Relaxed surfaces of ScInTe3 (Cmc21)

Miller indices refer to the conventional cell with roughly a = 4.3 Å, b = 22.8 Å, c = 7.1 Å. A slab's termination, or an adsorbate's site, needn't be the most stable one. Unless it was free, the lattice is the bulk crystal's, which may come from another functional.

A (010) slab (2 In, 2 Sc and 6 Te atoms), relaxed in RPBE:
10
Lattice="4.2187 0 0 0 6.9349 0 0 0 23.2587" pbc="T T F"
Te 0 5.124 7.242
Te 2.109 2.139 8.226
In 2.109 6.356 8.669
Sc 0 3.48 9.719
Te 2.109 4.998 11.194
Te 0 1.531 12.065
Sc 2.109 0.013 13.54
In 0 2.889 14.59
Te 0 5.606 15.032
Te 2.109 1.657 16.017

A (010) slab with H added as an adsorbate (1 H, 4 In, 4 Sc and 12 Te atoms, net moment 0.2 μB), relaxed in RPBE with the first 12 atoms held:
21
Lattice="4.2187 6.9349 0 -4.2187 6.9349 0 0 0 23.2587" pbc="T T F"
Te 0 5.124 5.992
Te 0 12.059 5.992
Te -2.109 9.073 6.976
Te 2.109 9.073 6.976
In -2.109 6.356 7.419
In 2.109 6.356 7.419
Sc 0 3.48 8.469
Sc 0 10.415 8.469
Te -2.109 4.998 9.944
Te 2.109 4.998 9.944
Te 0 1.531 10.815
Te 0 8.466 10.815
Sc -2.016 6.972 12.214
Sc 2.015 6.974 12.217
In 0.001 2.897 13.307
Te 0 12.335 13.387
In -0.001 9.492 13.542
Te -0.001 5.608 13.798
Te -2.24 8.435 14.816
Te 2.239 8.437 14.816
H 0.011 12.48 15.055

A (010) slab with H added as an adsorbate (1 H, 4 In, 4 Sc and 12 Te atoms), relaxed in RPBE with the first 12 atoms held:
21
Lattice="4.2187 6.9349 0 -4.2187 6.9349 0 0 0 23.2587" pbc="T T F"
Te 0 5.124 5.992
Te 0 12.059 5.992
Te -2.109 9.073 6.976
Te 2.109 9.073 6.976
In -2.109 6.356 7.419
In 2.109 6.356 7.419
Sc 0 3.48 8.469
Sc 0 10.415 8.469
Te -2.109 4.998 9.944
Te 2.109 4.998 9.944
Te 0 1.531 10.815
Te 0 8.466 10.815
Sc -2.11 6.997 12.237
Sc 2.114 6.932 12.302
In -0.033 2.826 13.366
In 0.039 9.754 13.372
H 2.121 5.39 13.453
Te -0.134 5.545 13.794
Te 0.134 12.479 13.802
Te 2.118 8.499 14.831
Te -2.108 8.624 14.806

A (010) slab with H added as an adsorbate (1 H, 4 In, 4 Sc and 12 Te atoms, net moment 0.3 μB), relaxed in RPBE with the first 12 atoms held:
21
Lattice="4.2187 6.9349 0 -4.2187 6.9349 0 0 0 23.2587" pbc="T T F"
Te 0 5.124 5.992
Te 0 12.059 5.992
Te -2.109 9.073 6.976
Te 2.109 9.073 6.976
In -2.109 6.356 7.419
In 2.109 6.356 7.419
Sc 0 3.48 8.469
Sc 0 10.415 8.469
Te -2.109 4.998 9.944
Te 2.109 4.998 9.944
Te 0 1.531 10.815
Te 0 8.466 10.815
Sc -2.109 6.859 12.058
Sc 2.109 6.931 12.282
In -0.063 2.978 13.326
In 0.064 9.915 13.325
Te -0.07 5.751 13.799
Te 0.07 12.688 13.8
Te 2.109 8.605 14.774
Te -2.109 8.914 15.143
H 2.11 3.596 15.629

A (010) slab with H added as an adsorbate (1 H, 4 In, 4 Sc and 12 Te atoms), relaxed in RPBE with the first 12 atoms held:
21
Lattice="4.2187 6.9349 0 -4.2187 6.9349 0 0 0 23.2587" pbc="T T F"
Te 0 5.124 5.992
Te 0 12.059 5.992
Te -2.109 9.073 6.976
Te 2.109 9.073 6.976
In -2.109 6.356 7.419
In 2.109 6.356 7.419
Sc 0 3.48 8.469
Sc 0 10.415 8.469
Te -2.109 4.998 9.944
Te 2.109 4.998 9.944
Te 0 1.531 10.815
Te 0 8.466 10.815
Sc 2.055 6.99 12.236
H -3.201 5.27 12.324
Sc -2.079 6.979 12.27
In 0.029 2.88 13.339
In 0.015 9.734 13.443
Te 0.017 5.597 13.776
Te -0.031 12.585 13.766
Te -2.12 8.545 14.794
Te 2.208 8.501 14.813

A (010) slab with H added as an adsorbate (1 H, 4 In, 4 Sc and 12 Te atoms), relaxed in RPBE with the first 12 atoms held:
21
Lattice="4.2187 6.9349 0 -4.2187 6.9349 0 0 0 23.2587" pbc="T T F"
Te 0 5.124 5.992
Te 0 12.059 5.992
Te -2.109 9.073 6.976
Te 2.109 9.073 6.976
In -2.109 6.356 7.419
In 2.109 6.356 7.419
Sc 0 3.48 8.469
Sc 0 10.415 8.469
Te -2.109 4.998 9.944
Te 2.109 4.998 9.944
Te 0 1.531 10.815
Te 0 8.466 10.815
Sc -2.408 6.892 12.471
Sc 2.411 6.893 12.477
H 0 0.418 13.121
In 0.002 2.861 13.439
In 0.001 9.447 13.449
Te 0.002 5.601 13.672
Te 0.011 12.118 13.919
Te -2.183 8.466 14.947
Te 2.187 8.468 14.948

A (010) slab (2 In, 2 Sc and 6 Te atoms), relaxed in r2SCAN+rVV10:
10
Lattice="4.2187 0 0 0 6.9349 0 0 0 23.164" pbc="T T F"
Te 0 5.175 7.358
Te 2.109 2.118 8.306
In 2.109 6.37 8.747
Sc 0 3.467 9.74
Te 2.109 4.968 11.197
Te 0 1.501 11.967
Sc 2.109 0 13.424
In 0 2.902 14.417
Te 0 5.585 14.857
Te 2.109 1.708 15.806

A (010) slab (4 In, 4 Sc and 12 Te atoms), relaxed in r2SCAN+rVV10 with the first 12 atoms held:
20
Lattice="4.2187 0 0 0 6.9349 0 0 0 33.7139" pbc="T T F"
Te 2.109 4.945 11.244
Te 0 1.478 11.92
Sc 2.109 0.019 13.357
In 0 2.901 14.349
Te 0 5.586 14.746
Te 2.109 1.71 15.714
Te 2.109 5.178 18
Te 0 2.119 18.968
In 0 6.369 19.365
Sc 2.109 3.486 20.357
Te 0 4.945 21.794
Te 2.109 1.478 22.47
Te 0 5.198 7.391
Te 2.109 2.121 8.307
In 2.109 6.378 8.8
Sc 0 3.474 9.742
Sc 0 0.006 23.972
In 2.109 2.91 24.914
Te 2.109 5.589 25.407
Te 0 1.731 26.323

A (010) slab (2 In, 2 Sc and 6 Te atoms), relaxed in r2SCAN:
10
Lattice="4.2187 0 0 0 6.9349 0 0 0 23.2031" pbc="T T F"
Te 0 5.164 7.342
Te 2.109 2.119 8.299
In 2.109 6.366 8.72
Sc 0 3.463 9.747
Te 2.109 4.985 11.187
Te 0 1.517 12.017
Sc 2.109 6.93 13.456
In 0 2.899 14.483
Te 0 5.587 14.904
Te 2.109 1.697 15.862

A (010) slab with CO added as an adsorbate (1 C, 4 In, 1 O, 4 Sc and 12 Te atoms), relaxed in r2SCAN with the first 10 atoms held:
22
Lattice="4.2187 6.9349 0 -4.2187 6.9349 0 0 0 23.2031" pbc="T T F"
Te 0 5.164 6.092
Te 0 12.099 6.092
Te -2.109 9.054 7.049
Te 2.109 9.054 7.049
In -2.109 6.366 7.47
In 2.109 6.366 7.47
Sc 0 3.463 8.497
Sc 0 10.398 8.497
Te -2.109 4.985 9.937
Te 2.109 4.985 9.937
Te -0.002 1.513 10.766
Te -0.001 8.448 10.767
Sc -2.111 6.927 12.206
Sc 2.108 6.927 12.207
In -0.004 2.864 13.248
In -0.003 9.798 13.249
Te -0.002 5.554 13.603
Te -0.002 12.488 13.603
Te -2.113 8.611 14.638
Te 2.107 8.61 14.639
O -2.113 10 18.713
C -2.099 9.068 19.345

A (010) slab with H added as an adsorbate (1 H, 4 In, 4 Sc and 12 Te atoms, net moment 0.4 μB), relaxed in r2SCAN+rVV10 with the first 10 atoms held:
21
Lattice="4.2809 7.0651 0 -4.2809 7.0651 0 0 0 23.2746" pbc="T T F"
Te 0 5.283 6.22
Te 0 12.348 6.22
Te -2.14 9.218 7.168
Te 2.14 9.218 7.168
In -2.14 6.504 7.558
In 2.14 6.504 7.558
Sc 0 3.516 8.578
Sc 0 10.581 8.578
Te -2.14 5.056 9.996
Te 2.14 5.056 9.996
Te 0 1.564 10.789
Te -0.002 8.498 10.753
Sc -2.256 7.077 12.133
Sc 2.253 7.076 12.13
In -0.006 10.013 13.129
Te -0.002 5.549 13.303
In -0.007 2.712 13.393
Te 0.001 12.727 13.623
Te -2.043 8.675 14.583
Te 2.03 8.675 14.582
H -0.01 5.673 14.961

A (010) slab with H added as an adsorbate (1 H, 4 In, 4 Sc and 12 Te atoms), relaxed in r2SCAN+rVV10 with the first 10 atoms held:
21
Lattice="4.2809 7.0651 0 -4.2809 7.0651 0 0 0 23.2746" pbc="T T F"
Te 0 5.283 6.22
Te 0 12.348 6.22
Te -2.14 9.218 7.168
Te 2.14 9.218 7.168
In -2.14 6.504 7.558
In 2.14 6.504 7.558
Sc 0 3.516 8.578
Sc 0 10.581 8.578
Te -2.14 5.056 9.996
Te 2.14 5.056 9.996
Te -0.035 1.52 10.776
Te 0.024 8.585 10.775
Sc -2.145 7.109 12.135
Sc 2.134 7.03 12.218
In -0.047 2.906 13.236
In 0.029 9.976 13.232
H 2.126 5.488 13.351
Te -0.134 5.616 13.626
Te 0.119 12.687 13.625
Te 2.129 8.736 14.62
Te -2.148 8.827 14.564

A (010) slab with H added as an adsorbate (1 H, 4 In, 4 Sc and 12 Te atoms), relaxed in r2SCAN+rVV10 with the first 10 atoms held:
21
Lattice="4.2809 7.0651 0 -4.2809 7.0651 0 0 0 23.2746" pbc="T T F"
Te 0 5.283 6.22
Te 0 12.348 6.22
Te -2.14 9.218 7.168
Te 2.14 9.218 7.168
In -2.14 6.504 7.558
In 2.14 6.504 7.558
Sc 0 3.516 8.578
Sc 0 10.581 8.578
Te -2.14 5.056 9.996
Te 2.14 5.056 9.996
Te -0.046 1.489 10.752
Te -0.065 8.595 10.779
Sc -2.139 7.109 12.185
Sc 2.03 7.109 12.154
H 0.874 12.517 12.152
In -0.04 2.965 13.169
In -0.05 9.988 13.277
Te -0.03 5.675 13.597
Te -0.067 12.836 13.63
Te -2.209 8.795 14.554
Te 2.153 8.766 14.565

A (010) slab with H added as an adsorbate (1 H, 4 In, 4 Sc and 12 Te atoms), relaxed in r2SCAN+rVV10 with the first 10 atoms held:
21
Lattice="4.2809 7.0651 0 -4.2809 7.0651 0 0 0 23.2746" pbc="T T F"
Te 0 5.283 6.22
Te 0 12.348 6.22
Te -2.14 9.218 7.168
Te 2.14 9.218 7.168
In -2.14 6.504 7.558
In 2.14 6.504 7.558
Sc 0 3.516 8.578
Sc 0 10.581 8.578
Te -2.14 5.056 9.996
Te 2.14 5.056 9.996
Te 0.019 1.519 10.744
Te 0.034 8.468 10.67
Sc -2.12 7.096 12.175
Sc 2.178 7.083 12.224
In -0.1 10.089 12.966
In 0.029 3.069 13.107
Te 0.007 5.751 13.616
Te -0.005 12.797 13.648
H 3.203 7.375 13.987
Te 2.074 9.033 14.439
Te -2.17 8.868 14.486

A (010) slab with H added as an adsorbate (1 H, 4 In, 4 Sc and 12 Te atoms), relaxed in r2SCAN+rVV10 with the first 10 atoms held:
21
Lattice="4.2809 7.0651 0 -4.2809 7.0651 0 0 0 23.2746" pbc="T T F"
Te 0 5.283 6.22
Te 0 12.348 6.22
Te -2.14 9.218 7.168
Te 2.14 9.218 7.168
In -2.14 6.504 7.558
In 2.14 6.504 7.558
Sc 0 3.516 8.578
Sc 0 10.581 8.578
Te -2.14 5.056 9.996
Te 2.14 5.056 9.996
Te 0.004 1.527 10.763
Te 0.007 8.556 10.762
Sc -2.144 7.04 12.197
Sc 2.157 7.039 12.197
In 0.005 3.101 13.075
In 0.01 9.875 13.362
Te 0.007 12.657 13.476
Te 0.005 5.757 13.664
Te -2.352 8.755 14.648
Te 2.364 8.754 14.647
H 0.018 1.303 15.001

A (010) slab (4 In, 4 Sc and 12 Te atoms), relaxed in HSE06+D4 with the first 10 atoms held:
20
Lattice="4.2809 7.0651 0 -4.2809 7.0651 0 0 0 23.2746" pbc="T T F"
Te 0 5.283 6.22
Te 0 12.348 6.22
Te -2.14 9.218 7.168
Te 2.14 9.218 7.168
In -2.14 6.504 7.558
In 2.14 6.504 7.558
Sc 0 3.516 8.578
Sc 0 10.581 8.578
Te -2.14 5.056 9.996
Te 2.14 5.056 9.996
Te 0 1.515 10.728
Te 0 8.58 10.728
Sc -2.14 7.068 12.141
Sc 2.14 7.068 12.141
In 0 2.975 13.144
In 0 10.04 13.144
Te 0 5.678 13.489
Te 0 12.744 13.489
Te -2.14 8.831 14.48
Te 2.14 8.831 14.48

A (010) slab with H added as an adsorbate (1 H, 4 In, 4 Sc and 12 Te atoms), relaxed in HSE06+D4 with the first 10 atoms held:
21
Lattice="4.2809 7.0651 0 -4.2809 7.0651 0 0 0 23.2746" pbc="T T F"
Te 0 5.283 6.22
Te 0 12.348 6.22
Te -2.14 9.218 7.168
Te 2.14 9.218 7.168
In -2.14 6.504 7.558
In 2.14 6.504 7.558
Sc 0 3.516 8.578
Sc 0 10.581 8.578
Te -2.14 5.056 9.996
Te 2.14 5.056 9.996
Te -0.008 1.558 10.71
Te -0.006 8.483 10.662
Sc -2.251 7.118 12.063
Sc 2.238 7.119 12.065
In 0.001 10.077 12.986
Te -0.006 5.586 13.205
In 0 2.745 13.3
Te -0.006 12.78 13.52
Te -2.013 8.72 14.45
Te 2.014 8.724 14.453
H -0.002 5.739 14.854

A (010) slab (2 In, 2 Sc and 6 Te atoms), relaxed in RPBE:
10
Lattice="4.2809 0 0 0 7.0651 0 0 0 23.3262" pbc="T T F"
Te 0 5.225 7.328
Te 2.14 2.173 8.318
In 2.14 6.489 8.702
Sc 0 3.533 9.785
Te 2.14 5.091 11.217
Te 0 1.559 12.109
Sc 2.14 0.001 13.541
In 0 2.956 14.625
Te 0 5.706 15.008
Te 2.14 1.693 15.999
